Relaxed structures: Im-3m V(100) on Pm-3m Ti3InN(100)

2 cells of V(100) on 1 of Ti3InN(100), with [011] along [010]; the film is strained by −0.8% and −0.8% in the plane and +0.9% along its normal. The learned potential PET-MAD placed the film on the substrate, for up to three pairs of terminations. DFT then relaxed up to 6 Å on each side of the interface, with the rest of the substrate held and the rest of the film rigid, and the same atoms of each slab alone.

The interface (In3N3Ti9V16), relaxed in r2SCAN+rVV10:
31
Lattice="4.1785 0 0 0 4.1785 0 0 0 35.84" pbc="T T F"
In 4.177 4.176 6.571
Ti 2.088 2.089 6.76
Ti 2.091 0.002 8.692
Ti 4.174 2.088 8.689
N 2.086 2.091 8.812
In 0.001 0.003 10.838
Ti 2.092 2.092 10.849
Ti 2.091 0.003 12.935
Ti 0.002 2.092 12.935
N 2.091 2.092 12.924
Ti 2.091 2.092 15.004
In 0.001 0.003 15.051
N 2.09 2.092 17.01
Ti 2.09 0.003 17.249
Ti 0.001 2.092 17.249
V 0.001 0.003 19.039
V 2.09 2.093 19.025
V 2.09 0.003 20.415
V 0 2.093 20.415
V 0 0.004 21.946
V 2.09 2.093 21.958
V 2.089 0.004 23.459
V 0 2.093 23.459
V 0 0.004 24.913
V 2.089 2.093 24.913
V 2.088 0.002 26.45
V 4.177 2.092 26.45
V 2.087 2.088 27.956
V 4.177 4.177 27.956
V 4.173 2.085 29.312
V 2.084 4.174 29.312

The strained slab of Im-3m V(100) alone (V16), relaxed in r2SCAN+rVV10:
16
Lattice="4.1785 0 0 0 4.1785 0 0 0 24" pbc="T T F"
V 2.085 2.089 6.937
V 4.174 4.178 6.937
V 2.088 0.004 8.248
V 4.177 2.093 8.248
V 0.001 0.006 9.749
V 2.09 2.096 9.749
V 2.092 0.009 11.285
V 0.003 2.098 11.285
V 0.004 0.009 12.728
V 2.093 2.099 12.728
V 2.092 0.008 14.264
V 0.003 2.097 14.264
V 0.002 0.004 15.771
V 2.091 2.094 15.771
V 2.088 0.001 17.127
V 4.177 2.091 17.127
